Relaxed surfaces of SiO2 (I4/mmm)

Miller indices refer to the conventional cell with roughly a = 14.0 Å, c = 10.1 Å. A slab's termination, or an adsorbate's site, needn't be the most stable one. Unless it was free, the lattice is the bulk crystal's, which may come from another functional.

A (100) slab (64 O and 32 Si atoms), relaxed in r2SCAN:
96
Lattice="9.939 0 0 0 13.9831 0 0 0 27.7031" pbc="T T F"
O 7.788 3.072 6.831
O 2.151 10.911 6.831
Si 8.26 3.557 8.185
O 9.919 4.12 8.211
O 0.02 9.863 8.211
Si 1.679 10.426 8.185
Si 1.355 3.763 8.794
O 2.508 4.833 8.819
O 7.431 9.15 8.819
Si 8.584 10.22 8.794
O 7.574 4.885 8.905
O 2.365 9.098 8.905
O 1.691 2.373 9.444
O 8.352 2.476 9.446
O 1.587 11.507 9.446
O 8.248 11.61 9.444
O 5.016 5.193 9.578
O 4.922 8.79 9.578
Si 3.496 5.428 10.008
Si 6.575 5.426 10.002
Si 3.364 8.557 10.002
Si 6.443 8.555 10.008
O 3.139 6.966 10.231
O 6.8 7.017 10.231
O 8.026 0.05 10.471
O 1.913 13.933 10.471
Si 1.535 1.46 10.82
Si 8.435 1.598 10.753
Si 1.504 12.385 10.753
Si 8.404 12.523 10.82
O 0.022 1.61 11.334
O 3.097 4.592 11.335
O 6.842 9.391 11.335
O 9.917 12.373 11.334
O 6.815 4.715 11.442
O 3.124 9.268 11.442
O 2.541 2.081 11.904
O 7.482 2.171 11.924
O 2.457 11.812 11.924
O 7.398 11.902 11.904
O 4.998 2.933 12.155
O 4.941 11.05 12.155
Si 3.452 3.348 12.313
Si 6.536 3.404 12.334
Si 3.403 10.579 12.334
Si 6.487 10.635 12.313
O 3.129 3.791 13.824
O 6.81 10.192 13.824
O 6.81 3.791 13.879
O 3.129 10.192 13.879
Si 6.487 3.348 15.39
Si 3.403 3.404 15.369
Si 3.452 10.635 15.39
Si 6.536 10.579 15.369
O 4.941 2.933 15.548
O 4.998 11.05 15.548
O 7.398 2.081 15.799
O 2.457 2.171 15.779
O 7.482 11.812 15.779
O 2.541 11.902 15.799
O 3.124 4.715 16.261
O 6.815 9.268 16.261
O 9.917 1.61 16.369
O 6.842 4.592 16.368
O 3.097 9.391 16.368
O 0.022 12.373 16.369
Si 8.404 1.46 16.883
Si 1.504 1.598 16.95
Si 8.435 12.385 16.95
Si 1.535 12.523 16.883
O 1.913 0.05 17.232
O 8.026 13.933 17.232
O 3.139 7.017 17.473
O 6.8 6.966 17.473
Si 3.364 5.426 17.701
Si 6.443 5.428 17.695
Si 3.496 8.555 17.695
Si 6.575 8.557 17.701
O 4.922 5.193 18.125
O 5.016 8.79 18.125
O 8.248 2.373 18.259
O 1.587 2.476 18.257
O 8.352 11.507 18.257
O 1.691 11.61 18.259
O 2.365 4.885 18.798
O 7.574 9.098 18.798
Si 8.584 3.763 18.909
O 7.431 4.833 18.884
O 2.508 9.15 18.884
Si 1.355 10.22 18.909
Si 1.679 3.557 19.518
O 0.02 4.12 19.492
O 9.919 9.863 19.492
Si 8.26 10.426 19.518
O 2.151 3.072 20.872
O 7.788 10.911 20.872

A (100) slab (128 O and 64 Si atoms), relaxed in r2SCAN:
192
Lattice="13.9831 0 0 0 19.878 0 0 0 27.7031" pbc="T T F"
O 2.959 1.917 6.805
O 2.959 8.022 6.805
O 11.024 11.856 6.805
O 11.024 17.961 6.805
Si 3.501 1.682 8.198
Si 3.501 8.257 8.198
Si 10.482 11.621 8.198
Si 10.482 18.196 8.198
O 4.17 0.066 8.383
O 4.17 9.873 8.383
O 9.813 10.005 8.383
O 9.813 19.812 8.383
O 4.797 2.502 8.809
O 9.165 2.51 8.808
O 4.797 7.437 8.809
O 9.165 7.429 8.808
O 4.818 12.449 8.808
O 9.186 12.441 8.809
O 4.818 17.368 8.808
O 9.186 17.376 8.809
Si 10.215 1.335 8.852
Si 10.215 8.604 8.852
Si 3.768 11.274 8.852
Si 3.768 18.543 8.852
O 2.446 1.667 9.485
O 11.615 1.695 9.468
O 11.615 8.244 9.468
O 2.446 8.272 9.485
O 2.368 11.634 9.468
O 11.537 11.606 9.485
O 2.368 18.183 9.468
O 11.537 18.211 9.485
O 5.277 4.969 9.623
O 8.733 4.969 9.617
O 5.25 14.908 9.617
O 8.706 14.908 9.623
Si 5.392 3.401 9.965
Si 8.503 3.426 10.011
Si 5.392 6.538 9.965
Si 8.503 6.513 10.011
Si 8.592 13.34 9.965
Si 5.48 13.365 10.011
Si 5.48 16.452 10.011
Si 8.592 16.477 9.965
O 6.972 3.047 10.18
O 6.972 6.892 10.18
O 7.011 12.986 10.18
O 7.011 16.831 10.18
O 0.03 1.919 10.546
O 0.03 8.02 10.546
O 13.953 11.858 10.546
O 13.953 17.959 10.546
Si 1.589 1.536 10.8
Si 1.589 8.402 10.8
Si 12.394 11.475 10.8
Si 12.394 18.341 10.8
Si 12.503 1.518 10.859
Si 12.503 8.421 10.859
Si 1.48 11.457 10.859
Si 1.48 18.36 10.859
O 9.329 3.034 11.344
O 9.329 6.905 11.344
O 4.654 12.973 11.344
O 4.654 16.844 11.344
O 1.634 -0.001 11.354
O 12.349 0.001 11.354
O 4.68 3.108 11.398
O 4.68 6.831 11.398
O 1.634 9.94 11.354
O 12.349 9.938 11.354
O 9.303 13.047 11.398
O 9.303 16.77 11.398
O 11.846 2.511 11.938
O 11.846 7.428 11.938
O 2.137 12.45 11.938
O 2.137 17.367 11.938
O 2.154 2.484 11.981
O 2.154 7.455 11.981
O 11.829 12.423 11.981
O 11.829 17.394 11.981
O 10.964 4.969 12.083
O 3.019 14.908 12.083
O 2.952 4.969 12.174
O 11.031 14.908 12.174
Si 3.411 3.428 12.331
Si 10.573 3.422 12.318
Si 3.411 6.511 12.331
Si 10.573 6.517 12.318
Si 3.41 13.361 12.318
Si 10.572 13.367 12.331
Si 10.572 16.45 12.331
Si 3.41 16.456 12.318
O 10.131 3.158 13.835
O 10.131 6.781 13.835
O 3.852 13.097 13.835
O 3.852 16.72 13.835
O 3.852 3.158 13.868
O 3.852 6.781 13.868
O 10.131 13.097 13.868
O 10.131 16.72 13.868
Si 3.41 3.422 15.386
Si 10.572 3.428 15.372
Si 3.41 6.517 15.386
Si 10.572 6.511 15.372
Si 3.411 13.367 15.372
Si 10.573 13.361 15.386
Si 3.411 16.45 15.372
Si 10.573 16.456 15.386
O 11.031 4.969 15.529
O 2.952 14.908 15.529
O 3.019 4.969 15.62
O 10.964 14.908 15.62
O 11.829 2.484 15.722
O 11.829 7.455 15.722
O 2.154 12.423 15.722
O 2.154 17.394 15.722
O 2.137 2.511 15.765
O 2.137 7.428 15.765
O 11.846 12.45 15.765
O 11.846 17.367 15.765
O 1.634 0.001 16.349
O 12.349 -0.001 16.349
O 9.303 3.108 16.305
O 9.303 6.831 16.305
O 1.634 9.938 16.349
O 12.349 9.94 16.349
O 4.68 13.047 16.305
O 4.68 16.77 16.305
O 4.654 3.034 16.359
O 4.654 6.905 16.359
O 9.329 12.973 16.359
O 9.329 16.844 16.359
Si 1.48 1.518 16.844
Si 1.48 8.421 16.844
Si 12.503 11.457 16.844
Si 12.503 18.36 16.844
Si 12.394 1.536 16.903
Si 12.394 8.402 16.903
Si 1.589 11.475 16.903
Si 1.589 18.341 16.903
O 13.953 1.919 17.157
O 13.953 8.02 17.157
O 0.03 11.858 17.157
O 0.03 17.959 17.157
O 7.011 3.047 17.523
O 7.011 6.892 17.523
O 6.972 12.986 17.523
O 6.972 16.831 17.523
Si 5.48 3.426 17.693
Si 8.592 3.401 17.738
Si 5.48 6.513 17.693
Si 8.592 6.538 17.738
Si 5.392 13.34 17.738
Si 8.503 13.365 17.693
Si 5.392 16.477 17.738
Si 8.503 16.452 17.693
O 5.25 4.969 18.086
O 8.706 4.969 18.08
O 5.277 14.908 18.08
O 8.733 14.908 18.086
O 2.368 1.695 18.235
O 11.537 1.667 18.218
O 2.368 8.244 18.235
O 11.537 8.272 18.218
O 2.446 11.606 18.218
O 11.615 11.634 18.235
O 2.446 18.211 18.218
O 11.615 18.183 18.235
Si 3.768 1.335 18.851
O 4.818 2.51 18.895
O 9.186 2.502 18.894
O 4.818 7.429 18.895
O 9.186 7.437 18.894
Si 3.768 8.604 18.851
Si 10.215 11.274 18.851
O 4.797 12.441 18.894
O 9.165 12.449 18.895
O 4.797 17.376 18.894
O 9.165 17.368 18.895
Si 10.215 18.543 18.851
O 9.813 0.066 19.32
O 9.813 9.873 19.32
O 4.17 10.005 19.32
O 4.17 19.812 19.32
Si 10.482 1.682 19.505
Si 10.482 8.257 19.505
Si 3.501 11.621 19.505
Si 3.501 18.196 19.505
O 11.024 1.917 20.898
O 11.024 8.022 20.898
O 2.959 11.856 20.898
O 2.959 17.961 20.898

A (100) slab with O2 beyond the crystal's formula (130 O and 64 Si atoms), relaxed in r2SCAN:
194
Lattice="13.9831 0 0 0 19.878 0 0 0 27.7031" pbc="T T F"
O 3.217 1.78 6.755
O 10.71 7.852 6.795
O 10.672 12.052 6.819
O 10.758 18.069 6.77
O 3 7.783 6.878
Si 3.632 1.658 8.231
O 4.091 9.876 8.203
Si 10.332 18.248 8.235
Si 3.521 8.237 8.258
Si 10.384 8.353 8.255
Si 10.351 11.523 8.263
O 10.039 9.936 8.368
O 4.269 0.064 8.524
O 9.692 19.834 8.502
O 4.86 2.543 8.833
O 9.073 2.558 8.82
Si 3.776 11.236 8.843
O 4.891 17.346 8.826
O 9.106 17.352 8.849
Si 10.116 1.39 8.872
O 4.832 7.517 8.899
O 9.084 7.585 8.903
O 9.034 12.263 8.938
O 4.885 12.353 8.887
Si 3.837 18.513 8.88
O 11.617 8.056 9.307
O 11.565 11.843 9.339
O 2.43 1.723 9.351
O 11.56 1.722 9.391
O 2.399 18.138 9.388
O 11.523 18.184 9.371
O 2.431 8.35 9.476
O 2.403 11.609 9.494
O 5.217 5.022 9.647
O 8.734 5.058 9.612
O 8.733 14.832 9.573
O 5.168 14.858 9.632
Si 5.398 3.469 10.016
Si 8.502 3.543 10.037
Si 8.529 6.627 10.037
Si 8.559 13.291 10.041
Si 5.46 16.386 10.048
Si 8.581 16.379 9.991
Si 5.411 6.575 10.05
Si 5.442 13.335 10.093
O 6.974 3.155 10.275
O 6.966 6.887 10.305
O 7.002 16.686 10.272
O 0.011 1.874 10.384
O 13.947 11.871 10.433
O 6.975 13.044 10.353
O 13.947 18.007 10.399
O 0.001 8.018 10.463
Si 12.419 8.375 10.643
Si 1.575 1.559 10.678
Si 12.377 11.481 10.653
Si 12.385 18.349 10.692
Si 12.483 1.531 10.759
Si 1.519 8.41 10.783
Si 1.439 11.45 10.844
Si 1.475 18.369 10.755
O 12.286 9.932 11.073
O 1.674 0.014 11.209
O 12.303 0.004 11.237
O 9.385 3.102 11.324
O 4.598 16.821 11.344
O 4.631 3.126 11.401
O 9.297 6.85 11.447
O 1.574 9.943 11.359
O 4.574 12.964 11.398
O 9.343 16.66 11.395
O 4.639 6.857 11.451
O 9.316 13.085 11.459
O 2.094 2.516 11.858
O 11.891 2.529 11.859
O 2.103 7.462 11.949
O 11.849 7.492 11.876
O 11.844 12.358 11.912
O 2.048 12.457 11.942
O 2.076 17.375 11.863
O 11.861 17.374 11.865
O 11.063 5.005 12.113
O 2.936 14.912 12.088
O 2.898 4.985 12.167
O 11.143 14.869 12.174
Si 3.339 3.44 12.314
Si 10.643 3.467 12.291
Si 3.349 6.525 12.349
Si 10.622 6.557 12.311
Si 10.644 13.335 12.329
Si 3.313 13.363 12.343
Si 10.651 16.401 12.296
Si 3.329 16.46 12.303
O 3.716 3.115 13.842
O 10.238 3.138 13.808
O 10.254 16.712 13.835
O 3.731 16.752 13.822
O 3.745 6.801 13.895
O 10.267 6.824 13.861
O 3.729 13.105 13.868
O 10.252 13.065 13.881
Si 3.361 3.382 15.392
Si 10.634 3.414 15.354
Si 3.34 6.472 15.412
Si 10.644 6.499 15.389
Si 3.332 13.416 15.407
Si 10.654 13.357 15.4
Si 3.339 16.482 15.374
Si 10.67 16.454 15.36
O 11.085 4.954 15.536
O 2.84 14.948 15.529
O 2.92 4.934 15.59
O 11.047 14.905 15.615
O 2.134 2.447 15.827
O 11.88 2.477 15.754
O 2.092 7.41 15.844
O 11.889 7.423 15.845
O 2.122 12.443 15.838
O 11.907 12.442 15.84
O 11.935 17.36 15.761
O 2.139 17.459 15.791
O 4.668 16.732 16.244
O 4.686 3.089 16.256
O 9.344 3.082 16.252
O 9.352 6.813 16.302
O 4.64 13.157 16.308
O 9.409 16.853 16.305
O 12.409 19.874 16.344
O 4.598 6.837 16.379
O 9.386 12.996 16.359
O 1.68 9.935 16.466
O 12.31 9.925 16.495
O 1.697 0.007 16.63
Si 12.464 1.529 16.92
Si 1.5 8.408 16.944
Si 12.508 11.448 16.948
Si 12.544 18.367 16.859
Si 12.408 8.38 17.025
Si 1.598 11.468 17.011
Si 1.564 1.564 17.06
Si 1.606 18.335 17.05
O -0.001 1.921 17.24
O 13.972 8.065 17.319
O 0.036 11.81 17.305
O 0.036 17.946 17.27
O 7.017 3.052 17.398
O 7.009 6.784 17.428
O 6.981 13.131 17.431
O 7.008 16.773 17.351
Si 8.541 16.482 17.611
Si 5.454 3.312 17.666
Si 8.572 3.364 17.653
Si 5.481 6.396 17.666
Si 8.585 6.47 17.687
Si 5.402 13.438 17.712
Si 8.523 13.431 17.655
Si 5.424 16.526 17.662
O 5.249 4.881 18.091
O 8.766 4.917 18.056
O 5.25 14.985 18.13
O 8.815 14.958 18.071
O 11.552 1.589 18.227
O 11.58 18.208 18.209
O 2.423 8.217 18.312
O 2.46 11.633 18.332
O 11.584 11.679 18.315
O 2.366 1.883 18.396
O 11.553 8.216 18.352
O 2.418 17.974 18.364
O 4.9 2.354 18.8
O 9.151 2.422 18.804
Si 3.867 8.549 18.831
Si 10.146 11.303 18.823
O 9.099 17.464 18.816
O 4.949 17.554 18.765
O 4.91 7.381 18.883
O 9.123 7.396 18.87
O 4.877 12.465 18.854
O 9.092 12.471 18.877
Si 10.207 18.581 18.86
O 9.714 9.875 19.179
O 4.291 9.983 19.201
O 3.944 0.003 19.335
Si 3.599 1.586 19.448
Si 10.462 1.701 19.445
Si 3.632 18.294 19.44
O 9.892 0.063 19.5
Si 10.351 8.281 19.472
Si 3.651 11.569 19.468
O 10.983 2.156 20.825
O 3.273 2.087 20.908
O 10.766 8.159 20.948
O 3.225 11.748 20.933
O 3.311 17.765 20.884

A (100) slab with O2 beyond the crystal's formula (130 O and 64 Si atoms, net moment 4 μB), relaxed in r2SCAN:
194
Lattice="13.9831 0 0 0 19.878 0 0 0 27.7031" pbc="T T F"
O 3.004 7.935 6.813
O 10.716 8.019 6.776
O 10.643 11.869 6.784
O 10.869 17.847 6.816
O 3.734 0.007 7.872
Si 3.503 8.264 8.231
Si 10.392 18.193 8.233
Si 10.359 8.374 8.3
O 4.135 9.881 8.329
Si 10.314 11.499 8.313
O 9.78 19.82 8.324
O 9.927 9.931 8.417
O 4.781 7.446 8.836
O 4.842 12.43 8.826
Si 10.129 1.334 8.869
O 4.917 2.358 8.885
O 9.041 2.465 8.879
O 9.111 7.487 8.863
Si 3.773 11.279 8.854
O 9.059 12.365 8.889
O 9.111 17.413 8.882
O 4.874 17.507 8.857
Si 3.832 18.718 9.045
Si 3.859 1.16 9.055
O 11.612 8.086 9.308
O 11.571 11.8 9.315
O 2.382 8.307 9.428
O 2.378 18.117 9.441
O 11.529 18.237 9.421
O 11.533 1.702 9.462
O 2.412 1.779 9.454
O 5.197 4.93 9.517
O 2.374 11.634 9.464
O 5.167 14.954 9.526
O 8.76 4.983 9.595
O 8.749 14.898 9.585
Si 5.401 3.42 10.018
Si 5.379 6.487 9.956
Si 8.517 6.549 10.002
Si 5.414 13.444 10.01
Si 8.535 13.361 10.02
Si 8.55 16.444 10.014
Si 5.422 16.49 9.999
Si 8.504 3.485 10.076
O 6.942 6.794 10.196
O 4.282 19.869 10.164
O 6.966 3.149 10.331
O 6.947 13.1 10.256
O 6.978 16.732 10.261
O 13.958 1.974 10.435
O 13.962 8.017 10.498
O 13.933 11.866 10.453
O 13.934 17.908 10.469
Si 12.401 8.385 10.668
Si 12.364 11.489 10.667
Si 12.402 18.333 10.745
Si 1.502 1.546 10.775
Si 12.472 1.528 10.823
Si 1.515 8.407 10.76
Si 1.442 11.461 10.834
Si 1.471 18.335 10.771
O 12.256 9.939 11.095
O 1.494 0.004 11.239
O 12.365 -0.001 11.286
O 1.587 9.942 11.32
O 4.555 13.068 11.324
O 4.571 3.129 11.371
O 9.358 3.079 11.384
O 4.63 6.724 11.375
O 9.25 6.808 11.423
O 9.271 13.082 11.433
O 9.289 16.716 11.433
O 4.598 16.768 11.362
O 11.854 2.498 11.938
O 2.127 7.459 11.914
O 11.791 7.486 11.867
O 11.798 12.392 11.88
O 2.07 12.451 11.928
O 11.806 17.402 11.918
O 2.071 2.459 11.973
O 2.084 17.426 11.955
O 11.04 4.989 12.111
O 2.865 14.938 12.128
O 2.829 4.953 12.17
O 11.072 14.894 12.153
Si 3.311 3.421 12.342
Si 10.618 3.455 12.342
Si 3.341 6.481 12.305
Si 10.575 6.534 12.301
Si 3.312 13.405 12.318
Si 10.589 13.358 12.319
Si 10.594 16.427 12.328
Si 3.33 16.478 12.322
O 3.781 6.764 13.837
O 10.204 6.793 13.848
O 3.776 13.114 13.826
O 3.78 16.737 13.842
O 3.779 3.146 13.855
O 10.202 3.175 13.866
O 10.203 13.08 13.861
O 10.207 16.703 13.877
Si 3.408 3.405 15.402
Si 10.642 3.458 15.399
Si 3.365 6.484 15.361
Si 10.672 6.517 15.362
Si 10.653 13.339 15.381
Si 3.389 13.39 15.375
Si 10.671 16.412 15.385
Si 3.394 16.459 15.384
O 11.154 4.986 15.533
O 2.943 4.95 15.592
O 2.911 14.923 15.55
O 11.118 14.879 15.575
O 11.912 7.48 15.73
O 11.899 12.391 15.748
O 2.192 2.453 15.836
O 11.856 2.48 15.789
O 2.129 7.441 15.765
O 2.177 12.415 15.785
O 2.185 17.425 15.823
O 11.913 17.366 15.775
O 4.733 3.131 16.28
O 9.353 3.215 16.328
O 9.413 6.81 16.332
O 4.625 6.86 16.319
O 9.385 13.049 16.341
O 4.694 13.101 16.27
O 4.713 16.735 16.27
O 1.618 9.94 16.417
O 9.428 16.749 16.379
O 12.396 19.875 16.383
O 12.489 9.935 16.464
O 1.727 0 16.608
Si 12.468 1.532 16.943
Si 1.511 8.411 16.88
Si 12.481 8.393 16.928
Si 12.512 11.482 16.932
Si 12.541 18.356 16.87
Si 1.583 1.554 17.035
Si 1.581 11.484 16.958
Si 1.619 18.328 17.036
O 0.021 1.922 17.205
O 0.049 11.909 17.234
O 0.025 7.965 17.268
O 0.05 17.951 17.25
O 7.017 6.79 17.372
O 7.005 13.085 17.442
O 7.036 16.717 17.447
O 7.041 3.145 17.507
O 9.701 9.948 17.539
Si 5.479 6.454 17.627
Si 5.466 3.39 17.701
Si 8.604 3.452 17.747
Si 8.582 6.519 17.685
Si 8.561 13.327 17.704
Si 5.433 13.373 17.689
Si 8.569 16.373 17.693
Si 5.448 16.456 17.684
O 5.223 4.956 18.108
O 5.234 14.919 18.118
O 8.786 5.009 18.186
O 2.45 8.237 18.241
O 11.571 8.16 18.249
O 8.816 14.863 18.178
O 11.609 18.183 18.239
O 11.601 1.632 18.275
O 2.454 11.58 18.282
O 11.605 11.7 18.262
O 2.371 1.853 18.396
O 2.412 18.017 18.388
Si 10.124 8.779 18.648
Si 10.151 11.099 18.658
O 4.872 2.452 18.84
O 4.942 7.474 18.824
O 9.066 7.581 18.818
Si 3.854 8.605 18.834
O 9.109 12.31 18.846
O 4.872 12.404 18.821
O 4.924 17.452 18.814
Si 10.21 18.538 18.849
O 9.202 2.493 18.867
O 9.141 17.387 18.877
O 4.056 0.008 19.286
O 9.848 0.058 19.374
Si 3.624 1.565 19.403
O 4.203 9.997 19.38
Si 3.669 18.318 19.39
Si 10.48 1.675 19.472
Si 3.591 11.624 19.47
O 10.249 9.932 19.831
O 3.267 1.92 20.927
O 10.979 2.004 20.89
O 3.114 11.97 20.888
O 3.34 17.948 20.919

A (100) slab with O10 beyond the crystal's formula (138 O and 64 Si atoms), relaxed in r2SCAN:
202
Lattice="13.9831 0 0 0 19.878 0 0 0 31.1733" pbc="T T F"
O 9.869 0 8.249
O 3.406 1.97 8.536
O 3.406 17.907 8.536
O 3.335 7.933 8.563
O 10.648 7.887 8.557
O 3.335 11.945 8.563
O 10.648 11.991 8.557
O 10.517 1.159 8.733
O 10.517 18.719 8.733
Si 10.327 8.359 10.05
O 9.936 9.939 10.036
Si 10.327 11.519 10.05
O 4.167 0 10.09
Si 3.716 1.569 10.051
Si 3.676 8.364 10.064
O 4.098 9.939 10.066
Si 3.676 11.514 10.064
Si 3.716 18.309 10.051
Si 10.195 1.432 10.371
Si 10.195 18.446 10.371
O 9.086 2.563 10.564
O 9.086 17.315 10.564
O 4.929 2.448 10.669
O 4.92 7.523 10.668
O 9.063 7.561 10.675
O 9.063 12.317 10.675
O 4.92 12.355 10.668
O 4.929 17.43 10.669
O 9.674 0 10.922
O 2.419 1.754 11.008
O 11.594 1.848 11.038
O 11.595 8.145 11.037
O 11.595 11.733 11.037
O 11.594 18.03 11.038
O 2.419 18.124 11.008
O 2.41 8.165 11.057
O 2.41 11.713 11.057
O 5.238 4.992 11.35
O 8.767 5.032 11.355
O 8.767 14.846 11.355
O 5.238 14.886 11.35
Si 5.45 3.456 11.809
Si 8.558 3.495 11.786
Si 5.439 6.528 11.821
Si 8.547 6.564 11.826
Si 5.439 13.349 11.821
Si 8.547 13.314 11.826
Si 5.45 16.422 11.809
Si 8.558 16.383 11.786
O 0.022 1.899 12.059
O 7.014 3.176 12.078
O 6.99 6.829 12.117
O 0.011 8.042 12.089
O 0.011 11.836 12.089
O 6.99 13.049 12.117
O 7.014 16.702 12.078
O 0.022 17.979 12.059
Si 1.565 1.536 12.353
Si 12.471 1.554 12.376
Si 1.548 8.401 12.394
Si 12.452 8.398 12.376
Si 1.548 11.477 12.394
Si 12.452 11.48 12.376
Si 1.565 18.342 12.353
Si 12.471 18.324 12.376
O 1.681 0 12.843
O 12.312 0 12.794
O 12.309 9.939 12.839
O 1.679 9.939 12.872
O 9.406 3.138 13.114
O 9.406 16.74 13.114
O 4.652 3.178 13.186
O 4.626 6.796 13.191
O 9.364 6.825 13.193
O 4.626 13.081 13.191
O 9.364 13.053 13.193
O 4.652 16.7 13.186
O 2.116 2.488 13.526
O 2.116 17.39 13.526
O 11.922 2.483 13.571
O 2.094 7.463 13.584
O 11.906 7.462 13.567
O 2.094 12.415 13.584
O 11.906 12.416 13.567
O 11.922 17.395 13.571
O 2.836 4.976 13.886
O 11.147 4.979 13.866
O 2.836 14.902 13.886
O 11.147 14.899 13.866
Si 3.307 3.439 14.04
Si 10.705 3.436 14.031
Si 3.307 16.439 14.04
Si 10.705 16.442 14.031
Si 3.3 6.514 14.064
Si 10.696 6.521 14.051
Si 3.3 13.364 14.064
Si 10.696 13.356 14.051
O 3.626 3.112 15.581
O 10.335 3.122 15.565
O 3.648 6.817 15.608
O 10.357 6.827 15.593
O 3.648 13.061 15.608
O 10.357 13.051 15.593
O 3.626 16.766 15.581
O 10.335 16.756 15.565
Si 3.287 3.418 17.122
Si 10.683 3.425 17.11
Si 3.278 6.503 17.142
Si 10.676 6.5 17.134
Si 3.278 13.375 17.142
Si 10.676 13.378 17.134
Si 3.287 16.46 17.122
Si 10.683 16.453 17.11
O 2.836 4.96 17.307
O 11.147 4.963 17.287
O 2.836 14.918 17.307
O 11.147 14.915 17.287
O 2.077 2.477 17.607
O 11.889 2.476 17.589
O 2.061 7.456 17.603
O 11.867 7.451 17.647
O 2.061 12.422 17.603
O 11.867 12.427 17.647
O 2.077 17.401 17.607
O 11.889 17.402 17.589
O 4.619 3.114 17.98
O 9.357 3.142 17.982
O 9.331 6.761 17.987
O 9.331 13.117 17.987
O 9.357 16.735 17.982
O 4.619 16.764 17.98
O 4.578 6.801 18.059
O 4.578 13.077 18.059
O 1.674 0 18.334
O 12.304 0 18.302
O 12.302 9.939 18.331
O 1.671 9.939 18.379
Si 1.531 1.541 18.798
Si 12.435 1.538 18.779
Si 1.512 8.385 18.797
Si 12.418 8.403 18.82
Si 1.512 11.493 18.797
Si 12.418 11.475 18.82
Si 1.531 18.337 18.798
Si 12.435 18.34 18.779
O 13.972 1.897 19.084
O 6.993 3.11 19.057
O 6.97 6.763 19.095
O 13.962 8.04 19.114
O 13.962 11.838 19.114
O 6.97 13.115 19.095
O 6.993 16.768 19.057
O 13.972 17.981 19.084
Si 5.436 3.375 19.348
Si 5.436 16.503 19.348
Si 8.544 3.411 19.352
Si 5.425 6.444 19.388
Si 8.533 6.483 19.364
Si 5.425 13.434 19.388
Si 8.533 13.395 19.364
Si 8.544 16.467 19.352
O 5.216 4.907 19.819
O 8.745 4.947 19.823
O 8.745 14.931 19.823
O 5.216 14.971 19.819
O 2.388 1.794 20.136
O 11.573 1.774 20.116
O 2.389 8.091 20.136
O 2.389 11.787 20.136
O 2.388 18.084 20.136
O 11.573 18.104 20.116
O 11.564 8.185 20.165
O 11.564 11.693 20.165
O 4.309 9.939 20.252
O 4.92 2.378 20.498
O 9.063 2.416 20.505
O 9.054 7.491 20.505
O 9.054 12.387 20.505
O 4.92 17.5 20.498
O 9.063 17.462 20.505
O 4.897 7.376 20.609
O 4.897 12.502 20.609
Si 3.788 8.507 20.802
Si 3.788 11.371 20.802
O 4.047 0 21.138
O 9.885 0 21.107
Si 3.656 1.58 21.123
Si 10.308 1.575 21.109
Si 10.267 8.37 21.122
O 9.816 9.939 21.083
Si 10.267 11.508 21.122
Si 3.656 18.298 21.123
Si 10.308 18.303 21.109
O 3.466 8.78 22.44
O 3.466 11.098 22.44
O 10.648 2.006 22.611
O 3.335 2.052 22.617
O 10.577 7.968 22.637
O 10.577 11.909 22.637
O 3.335 17.826 22.617
O 10.648 17.872 22.611
O 4.114 9.939 22.925
